Relaxed structures from a DFT study of interstitial Mg at the threading edge (a-type) dislocation in GaN (P63mc)

They can include metastable forms and reference structures, such as a clean host or a free molecule. Learned potentials proposed many of the starting structures, and made any amorphous part.

The host after the guest has left (340 Ga and 340 N atoms), relaxed in r2SCAN:
680
Lattice="27.1054 0 -0.0001 1.511 27.6512 -0.0001 0 0 10.3674" pbc="T T T"
Ga 19.515 12.549 -0.001
Ga 22.571 12.577 0
Ga 18.009 15.391 0
Ga 24.04 15.451 -0.001
Ga 19.526 18.041 0.024
Ga 22.497 18.076 0.004
Ga 18.353 21.157 0.021
Ga 23.669 21.194 0.002
Ga 24.652 23.956 0.005
Ga 19.361 26.449 0
Ga 22.754 26.494 0.015
Ga 15.938 26.648 0.001
Ga 21.174 23.721 0.063
Ga 20.983 20.512 0.409
N 17.157 23.984 1.843
N 19.527 7.006 1.95
N 22.734 7.034 1.95
N 16.33 7.062 1.95
N 25.957 7.154 1.949
N 2.095 7.366 1.947
N 9.897 7.396 1.948
N 5.213 7.791 1.945
N 6.781 7.797 1.946
N 17.978 9.812 1.942
N 21.076 9.785 1.942
N 14.908 9.937 1.943
N 24.166 9.867 1.941
N 11.878 10.121 1.94
N 27.208 10.059 1.939
N 3.035 10.371 1.918
N 8.943 10.399 1.919
N 5.989 10.639 1.895
N 19.522 12.567 1.934
N 22.566 12.597 1.934
N 16.498 12.693 1.938
N 25.575 12.783 1.937
N 13.499 12.886 1.938
N 1.433 13.061 1.932
N 10.527 13.111 1.933
N 4.435 13.281 1.924
N 7.523 13.297 1.924
N 21.027 15.314 1.918
N 18.036 15.43 1.933
N 24.014 15.49 1.933
N 15.056 15.645 1.937
N 26.975 15.776 1.936
N 12.068 15.851 1.937
N 2.886 15.979 1.934
N 9.046 16.012 1.934
N 5.965 16.054 1.934
N 19.57 18.133 1.941
N 22.464 18.145 1.923
N 16.626 18.381 1.933
N 25.378 18.493 1.935
N 13.635 18.589 1.937
N 1.301 18.688 1.938
N 10.593 18.74 1.939
N 4.388 18.793 1.94
N 7.499 18.81 1.94
N 18.344 21.087 1.906
N 15.349 21.274 1.947
N 12.241 21.441 1.946
N 2.721 21.49 1.948
N 9.085 21.537 1.947
N 5.905 21.554 1.947
N 21.448 23.723 1.912
N 19.534 1.514 1.961
N 16.209 1.558 1.962
N 22.885 1.592 1.961
N 12.825 1.732 1.959
N 26.273 1.745 1.958
N 2.575 1.925 1.961
N 9.425 1.925 1.961
N 6.002 2.096 1.968
N 17.89 4.265 1.955
N 21.17 4.261 1.956
N 24.483 4.347 1.956
N 14.6 4.351 1.957
N 0.74 4.507 1.958
N 11.252 4.522 1.959
N 4.175 4.713 1.966
N 7.825 4.721 1.967
N 13.129 7.193 1.951
N 23.577 21.173 1.956
N 26.663 21.351 1.951
N 24.715 23.925 1.961
N 14.042 24.064 1.953
N 28.029 24.104 1.953
N 4.227 24.239 1.953
N 10.769 24.218 1.952
N 7.503 24.279 1.953
N 19.376 26.401 1.972
N 22.782 26.495 1.976
N 15.934 26.618 1.964
N 26.192 26.662 1.959
N 2.474 26.835 1.957
N 12.542 26.817 1.958
N 5.843 26.983 1.959
N 9.177 26.977 1.96
Ga 22.26 19.949 2.527
Ga 19.669 19.994 2.544
Ga 17.873 0.626 2.586
Ga 21.223 0.676 2.592
Ga 14.482 0.807 2.59
Ga 24.61 0.842 2.588
Ga 0.906 1.018 2.589
Ga 11.087 1 2.588
Ga 4.319 1.183 2.585
Ga 7.684 1.178 2.585
Ga 16.231 3.409 2.587
Ga 19.528 3.361 2.588
Ga 22.843 3.429 2.588
Ga 12.892 3.572 2.587
Ga 26.196 3.578 2.588
Ga 2.491 3.761 2.592
Ga 9.506 3.764 2.591
Ga 6.002 3.971 2.592
Ga 17.915 6.106 2.588
Ga 21.137 6.1 2.588
Ga 14.695 6.196 2.587
Ga 24.377 6.182 2.587
Ga 0.531 6.339 2.586
Ga 11.457 6.361 2.586
Ga 3.82 6.532 2.588
Ga 8.179 6.544 2.588
Ga 19.52 8.842 2.59
Ga 16.405 8.901 2.59
Ga 22.648 8.869 2.59
Ga 13.326 9.036 2.59
Ga 25.754 8.986 2.591
Ga 1.698 9.187 2.592
Ga 10.291 9.226 2.591
Ga 4.61 9.545 2.584
Ga 7.377 9.556 2.584
Ga 17.976 11.641 2.59
Ga 21.053 11.611 2.59
Ga 24.125 11.696 2.59
Ga 14.94 11.779 2.589
Ga 27.147 11.897 2.588
Ga 11.938 11.97 2.587
Ga 3.005 12.189 2.587
Ga 8.967 12.219 2.587
Ga 5.985 12.392 2.586
Ga 19.502 14.38 2.588
Ga 22.565 14.409 2.588
Ga 16.483 14.525 2.588
Ga 25.579 14.611 2.589
Ga 13.5 14.731 2.586
Ga 1.44 14.889 2.587
Ga 10.513 14.942 2.587
Ga 4.446 15.083 2.589
Ga 7.499 15.099 2.589
Ga 21.016 17.096 2.594
Ga 18.018 17.25 2.587
Ga 24.023 17.302 2.591
Ga 15.073 17.488 2.585
Ga 26.957 17.61 2.586
Ga 12.074 17.687 2.587
Ga 2.874 17.8 2.589
Ga 9.032 17.834 2.588
Ga 5.951 17.874 2.588
Ga 16.834 20.227 2.588
Ga 25.184 20.316 2.606
Ga 13.756 20.42 2.59
Ga 1.179 20.514 2.59
Ga 4.332 20.621 2.587
Ga 7.494 20.639 2.587
Ga 10.642 20.571 2.587
Ga 23.062 22.996 2.579
Ga 15.621 23.079 2.596
Ga 26.412 23.179 2.585
Ga 2.608 23.321 2.584
Ga 12.371 23.272 2.584
Ga 5.876 23.388 2.585
Ga 9.124 23.371 2.584
Ga 21.097 25.469 2.592
Ga 17.626 25.687 2.61
Ga 24.525 25.753 2.584
Ga 14.189 25.889 2.585
Ga 27.924 25.933 2.586
Ga 4.188 26.077 2.585
Ga 7.51 26.12 2.584
Ga 10.828 26.056 2.584
N 20.22 19.895 4.443
N 21.809 19.914 4.439
N 16.229 3.433 4.549
N 19.529 3.382 4.549
N 22.84 3.445 4.549
N 12.898 3.591 4.548
N 26.186 3.595 4.548
N 17.919 6.114 4.541
N 21.132 6.109 4.541
N 14.719 6.199 4.54
N 24.351 6.187 4.54
N 0.448 6.331 4.535
N 11.54 6.351 4.536
N 3.56 6.491 4.516
N 8.439 6.503 4.516
N 19.518 8.839 4.535
N 16.408 8.894 4.534
N 22.642 8.866 4.534
N 13.344 9.023 4.532
N 25.737 8.976 4.531
N 1.657 9.169 4.527
N 10.332 9.205 4.527
N 4.537 9.532 4.496
N 7.451 9.543 4.496
N 17.969 11.628 4.529
N 21.053 11.6 4.53
N 24.132 11.683 4.529
N 14.936 11.766 4.531
N 27.149 11.885 4.529
N 11.936 11.954 4.53
N 2.999 12.185 4.518
N 8.973 12.214 4.518
N 5.984 12.357 4.506
N 19.498 14.358 4.521
N 22.576 14.387 4.521
N 16.485 14.517 4.527
N 25.58 14.606 4.527
N 13.501 14.72 4.531
N 1.441 14.882 4.526
N 10.508 14.932 4.527
N 4.449 15.068 4.522
N 7.492 15.083 4.522
N 21.03 17.041 4.509
N 18.067 17.248 4.518
N 23.983 17.311 4.521
N 15.115 17.49 4.532
N 26.93 17.605 4.53
N 12.09 17.68 4.533
N 2.863 17.792 4.531
N 9.032 17.825 4.531
N 5.945 17.867 4.53
N 17.073 20.228 4.55
N 13.848 20.424 4.544
N 28.216 20.511 4.543
N 4.31 20.622 4.54
N 7.494 20.639 4.539
N 10.67 20.569 4.54
N 2.588 23.33 4.547
N 12.407 23.281 4.547
N 5.871 23.397 4.545
N 9.132 23.379 4.545
N 14.197 25.912 4.549
N 7.509 26.137 4.549
N 17.861 0.671 4.555
N 21.218 0.697 4.56
N 14.477 0.837 4.552
N 24.606 0.863 4.552
N 0.902 1.042 4.552
N 11.088 1.024 4.552
N 4.322 1.213 4.556
N 7.679 1.208 4.556
N 2.476 3.774 4.555
N 9.519 3.776 4.555
N 6.001 4.031 4.567
N 24.982 20.302 4.554
N 22.945 22.965 4.563
N 15.744 23.116 4.551
N 26.359 23.176 4.551
N 21.067 25.567 4.57
N 17.605 25.728 4.559
N 24.509 25.763 4.554
N 27.914 25.95 4.551
N 4.187 26.098 4.55
N 10.827 26.076 4.55
N 19.222 22.974 4.953
Ga 4.885 7.709 5.082
Ga 7.111 7.718 5.082
Ga 19.533 1.533 5.178
Ga 16.204 1.585 5.177
Ga 22.874 1.603 5.18
Ga 12.829 1.755 5.178
Ga 26.262 1.764 5.179
Ga 2.567 1.944 5.178
Ga 9.433 1.942 5.178
Ga 6.002 2.126 5.175
Ga 17.891 4.274 5.177
Ga 21.168 4.272 5.177
Ga 14.605 4.365 5.175
Ga 24.472 4.357 5.176
Ga 0.717 4.516 5.173
Ga 11.273 4.531 5.172
Ga 4.128 4.738 5.179
Ga 7.873 4.746 5.179
Ga 19.525 7.005 5.178
Ga 22.72 7.035 5.177
Ga 16.341 7.06 5.176
Ga 13.174 7.19 5.174
Ga 25.911 7.15 5.175
Ga 1.946 7.354 5.175
Ga 10.047 7.384 5.174
Ga 17.974 9.8 5.181
Ga 21.072 9.773 5.181
Ga 14.911 9.926 5.179
Ga 24.161 9.855 5.181
Ga 27.192 10.047 5.18
Ga 11.895 10.108 5.179
Ga 3.012 10.37 5.174
Ga 8.968 10.397 5.174
Ga 5.99 10.562 5.162
Ga 19.514 12.546 5.182
Ga 22.573 12.574 5.182
Ga 16.49 12.681 5.179
Ga 25.583 12.769 5.179
Ga 13.493 12.873 5.179
Ga 1.442 13.051 5.178
Ga 10.521 13.102 5.178
Ga 4.45 13.254 5.177
Ga 7.511 13.269 5.177
Ga 21.028 15.271 5.187
Ga 18.038 15.419 5.177
Ga 24.012 15.476 5.178
Ga 15.058 15.643 5.18
Ga 12.064 15.84 5.18
Ga 26.983 15.764 5.18
Ga 2.897 15.963 5.18
Ga 5.966 16.041 5.179
Ga 9.037 15.996 5.18
Ga 19.62 18.122 5.157
Ga 22.409 18.146 5.166
Ga 16.691 18.407 5.182
Ga 25.348 18.479 5.188
Ga 13.667 18.584 5.181
Ga 1.286 18.677 5.182
Ga 10.602 18.73 5.181
Ga 4.383 18.787 5.181
Ga 7.499 18.803 5.181
Ga 18.793 21.171 5.17
Ga 23.268 21.173 5.172
Ga 15.52 21.281 5.166
Ga 26.555 21.35 5.172
Ga 12.299 21.44 5.177
Ga 2.685 21.493 5.178
Ga 9.101 21.537 5.179
Ga 5.899 21.556 5.179
Ga 21.011 23.679 5.195
Ga 17.542 23.877 5.19
Ga 24.599 23.925 5.183
Ga 14.117 24.07 5.178
Ga 27.991 24.115 5.18
Ga 10.792 24.227 5.178
Ga 4.218 24.252 5.178
Ga 7.507 24.289 5.178
Ga 19.369 26.456 5.177
Ga 22.742 26.483 5.175
Ga 15.941 26.643 5.176
Ga 26.168 26.676 5.18
Ga 12.551 26.834 5.178
Ga 2.464 26.856 5.179
Ga 5.846 27.003 5.177
Ga 9.178 26.996 5.177
N 19.532 1.512 7.145
N 16.205 1.564 7.145
N 22.876 1.576 7.145
N 12.822 1.737 7.143
N 26.268 1.738 7.142
N 2.573 1.922 7.144
N 9.425 1.924 7.145
N 17.891 4.264 7.139
N 21.17 4.258 7.139
N 24.48 4.341 7.14
N 14.599 4.354 7.14
N 0.738 4.504 7.141
N 11.251 4.524 7.142
N 4.174 4.712 7.15
N 19.528 7.004 7.133
N 22.734 7.033 7.133
N 16.33 7.062 7.134
N 13.129 7.195 7.134
N 25.956 7.151 7.133
N 2.094 7.365 7.13
N 9.897 7.397 7.131
N 5.213 7.791 7.129
N 6.781 7.797 7.13
N 17.978 9.81 7.126
N 21.076 9.783 7.126
N 14.908 9.938 7.126
N 24.166 9.866 7.125
N 11.879 10.123 7.123
N 27.207 10.058 7.122
N 3.035 10.372 7.102
N 8.943 10.401 7.102
N 5.988 10.639 7.078
N 19.522 12.564 7.119
N 22.567 12.592 7.118
N 16.499 12.693 7.12
N 25.574 12.784 7.119
N 13.502 12.892 7.123
N 1.433 13.063 7.116
N 10.528 13.114 7.116
N 4.435 13.283 7.108
N 7.523 13.298 7.108
N 21.029 15.301 7.111
N 18.039 15.425 7.11
N 24.01 15.49 7.111
N 15.066 15.658 7.122
N 26.972 15.78 7.12
N 12.073 15.857 7.12
N 2.885 15.981 7.118
N 9.049 16.014 7.118
N 5.966 16.056 7.117
N 19.577 18.113 7.081
N 22.454 18.161 7.091
N 16.66 18.405 7.118
N 25.369 18.493 7.122
N 13.654 18.599 7.121
N 1.294 18.69 7.122
N 10.601 18.743 7.123
N 4.386 18.794 7.123
N 7.502 18.811 7.123
N 18.567 21.072 7.121
N 23.441 21.146 7.104
N 15.423 21.292 7.106
N 12.269 21.443 7.124
N 26.624 21.353 7.114
N 2.707 21.489 7.126
N 9.094 21.536 7.128
N 5.904 21.553 7.128
N 24.626 23.898 7.146
N 14.086 24.062 7.134
N 28.002 24.096 7.138
N 4.22 24.235 7.137
N 10.784 24.215 7.137
N 7.505 24.277 7.137
N 22.75 26.455 7.149
N 15.928 26.629 7.14
N 26.175 26.646 7.143
N 2.467 26.83 7.141
N 12.544 26.815 7.141
N 5.842 26.98 7.143
N 9.178 26.975 7.143
N 6.001 2.094 7.151
N 7.824 4.721 7.15
N 21.127 23.618 7.204
N 17.425 23.873 7.176
N 19.362 26.422 7.15
Ga 25.148 20.322 7.75
Ga 19.114 22.896 7.697
Ga 17.864 0.635 7.772
Ga 21.212 0.66 7.771
Ga 14.477 0.811 7.771
Ga 24.604 0.832 7.771
Ga 0.904 1.014 7.771
Ga 11.087 1 7.771
Ga 4.318 1.181 7.769
Ga 7.685 1.177 7.768
Ga 16.23 3.413 7.771
Ga 19.529 3.36 7.771
Ga 22.839 3.421 7.771
Ga 12.891 3.574 7.771
Ga 26.194 3.573 7.771
Ga 2.49 3.759 7.775
Ga 9.506 3.764 7.774
Ga 6.002 3.97 7.775
Ga 17.915 6.106 7.771
Ga 21.138 6.099 7.771
Ga 14.695 6.197 7.77
Ga 24.376 6.179 7.771
Ga 0.53 6.337 7.77
Ga 11.456 6.362 7.769
Ga 3.819 6.531 7.771
Ga 8.179 6.544 7.771
Ga 19.52 8.841 7.774
Ga 16.405 8.901 7.774
Ga 22.648 8.868 7.774
Ga 13.326 9.037 7.774
Ga 25.754 8.984 7.775
Ga 1.698 9.187 7.775
Ga 10.291 9.227 7.774
Ga 4.61 9.545 7.768
Ga 7.377 9.557 7.767
Ga 17.976 11.64 7.774
Ga 21.053 11.608 7.774
Ga 24.126 11.693 7.774
Ga 14.94 11.78 7.772
Ga 27.147 11.897 7.771
Ga 11.939 11.973 7.77
Ga 3.005 12.189 7.77
Ga 8.968 12.221 7.77
Ga 5.985 12.393 7.77
Ga 19.5 14.374 7.775
Ga 22.571 14.401 7.775
Ga 16.484 14.523 7.769
Ga 25.578 14.611 7.769
Ga 13.506 14.738 7.769
Ga 1.439 14.89 7.771
Ga 10.516 14.945 7.77
Ga 4.445 15.085 7.772
Ga 7.5 15.101 7.772
Ga 21.023 17.084 7.762
Ga 18.025 17.236 7.764
Ga 24.017 17.299 7.764
Ga 15.09 17.504 7.77
Ga 26.953 17.613 7.774
Ga 12.086 17.695 7.77
Ga 2.871 17.803 7.772
Ga 9.037 17.837 7.771
Ga 5.951 17.876 7.771
Ga 19.761 19.852 7.841
Ga 22.238 19.91 7.837
Ga 16.882 20.241 7.753
Ga 13.797 20.437 7.757
Ga 1.161 20.518 7.762
Ga 4.326 20.623 7.766
Ga 7.497 20.641 7.767
Ga 10.658 20.575 7.765
Ga 22.966 22.956 7.772
Ga 15.699 23.113 7.761
Ga 26.375 23.173 7.765
Ga 2.596 23.319 7.766
Ga 12.398 23.275 7.763
Ga 5.875 23.387 7.767
Ga 9.132 23.371 7.766
Ga 21.066 25.514 7.771
Ga 17.586 25.7 7.767
Ga 24.507 25.736 7.768
Ga 14.194 25.892 7.767
Ga 27.916 25.927 7.768
Ga 4.185 26.075 7.768
Ga 7.51 26.119 7.767
Ga 10.83 26.055 7.767
N 17.862 0.665 9.742
N 21.218 0.695 9.737
N 14.476 0.839 9.736
N 24.608 0.87 9.733
N 0.905 1.047 9.734
N 11.086 1.029 9.735
N 4.322 1.216 9.739
N 7.678 1.211 9.739
N 16.23 3.431 9.733
N 19.529 3.381 9.733
N 22.839 3.446 9.731
N 12.898 3.591 9.732
N 26.187 3.597 9.731
N 2.477 3.776 9.738
N 9.518 3.777 9.739
N 17.92 6.113 9.725
N 21.132 6.109 9.725
N 14.719 6.199 9.724
N 24.35 6.187 9.723
N 0.448 6.331 9.719
N 11.539 6.35 9.72
N 3.56 6.491 9.699
N 8.439 6.503 9.7
N 19.519 8.839 9.718
N 16.408 8.893 9.718
N 22.641 8.866 9.718
N 13.342 9.02 9.716
N 25.736 8.975 9.715
N 1.659 9.167 9.71
N 10.331 9.204 9.711
N 4.537 9.53 9.679
N 7.451 9.541 9.68
N 17.97 11.628 9.714
N 21.053 11.602 9.713
N 24.131 11.683 9.713
N 14.93 11.757 9.713
N 11.933 11.95 9.713
N 27.155 11.877 9.711
N 3.002 12.182 9.701
N 8.971 12.212 9.701
N 5.985 12.355 9.689
N 19.496 14.366 9.707
N 22.578 14.395 9.708
N 16.464 14.495 9.708
N 25.6 14.586 9.707
N 13.489 14.711 9.713
N 1.452 14.874 9.708
N 10.503 14.928 9.71
N 4.454 15.064 9.705
N 7.491 15.081 9.705
N 21.024 17.09 9.69
N 17.997 17.199 9.694
N 24.05 17.265 9.693
N 15.072 17.474 9.711
N 26.969 17.591 9.713
N 12.068 17.673 9.713
N 2.882 17.786 9.712
N 9.025 17.822 9.713
N 5.95 17.864 9.713
N 19.598 19.84 9.735
N 22.424 19.899 9.743
N 16.79 20.222 9.688
N 25.242 20.307 9.698
N 13.75 20.421 9.711
N 1.198 20.51 9.715
N 4.336 20.62 9.719
N 7.492 20.638 9.719
N 10.638 20.568 9.718
N 19.105 22.881 9.712
N 23.039 22.93 9.729
N 15.686 23.112 9.72
N 26.395 23.185 9.731
N 2.604 23.336 9.728
N 12.389 23.287 9.727
N 5.875 23.4 9.727
N 9.127 23.382 9.727
N 21.067 25.566 9.74
N 17.596 25.741 9.732
N 24.518 25.778 9.735
N 14.191 25.921 9.734
N 27.922 25.962 9.732
N 4.191 26.104 9.733
N 7.509 26.141 9.732
N 10.824 26.082 9.733
N 6.001 4.032 9.751
Ga 4.886 7.708 10.265
Ga 7.111 7.717 10.266
Ga 5.99 10.561 10.346
Ga 17.48 23.882 10.302
Ga 19.534 1.532 10.363
Ga 16.204 1.584 10.362
Ga 22.875 1.605 10.364
Ga 12.828 1.756 10.361
Ga 26.265 1.768 10.362
Ga 2.568 1.948 10.362
Ga 9.432 1.945 10.361
Ga 6.003 2.128 10.358
Ga 17.891 4.274 10.36
Ga 21.167 4.272 10.361
Ga 14.605 4.364 10.359
Ga 24.472 4.358 10.359
Ga 0.718 4.517 10.356
Ga 11.272 4.531 10.356
Ga 4.129 4.738 10.362
Ga 7.873 4.746 10.363
Ga 19.525 7.005 10.361
Ga 22.719 7.035 10.361
Ga 16.341 7.059 10.36
Ga 13.174 7.188 10.357
Ga 25.91 7.15 10.358
Ga 1.947 7.353 10.358
Ga 10.047 7.383 10.358
Ga 17.975 9.799 10.364
Ga 21.072 9.774 10.365
Ga 14.909 9.921 10.363
Ga 24.16 9.855 10.365
Ga 27.194 10.043 10.364
Ga 11.894 10.106 10.362
Ga 3.013 10.367 10.358
Ga 8.968 10.396 10.357
Ga 16.482 12.669 10.365
Ga 25.59 12.758 10.364
Ga 13.489 12.868 10.362
Ga 1.446 13.047 10.361
Ga 10.519 13.099 10.361
Ga 4.452 13.251 10.361
Ga 7.511 13.267 10.361
Ga 21.027 15.29 10.363
Ga 15.043 15.633 10.361
Ga 12.056 15.836 10.363
Ga 26.996 15.755 10.363
Ga 2.903 15.96 10.363
Ga 5.968 16.039 10.363
Ga 9.035 15.994 10.363
Ga 16.631 18.397 10.362
Ga 25.399 18.475 10.361
Ga 13.635 18.582 10.362
Ga 1.314 18.677 10.365
Ga 10.589 18.73 10.364
Ga 4.394 18.787 10.364
Ga 7.498 18.803 10.363
Ga 15.358 21.294 10.363
Ga 12.245 21.446 10.362
Ga 26.695 21.366 10.366
Ga 2.732 21.499 10.363
Ga 9.087 21.54 10.362
Ga 5.909 21.559 10.363
Ga 14.09 24.082 10.361
Ga 28.015 24.132 10.363
Ga 10.781 24.234 10.36
Ga 4.227 24.259 10.361
Ga 7.507 24.294 10.361
Ga 26.179 26.688 10.365
Ga 12.546 26.84 10.362
Ga 2.47 26.864 10.363
Ga 5.848 27.007 10.361
Ga 9.176 27 10.361
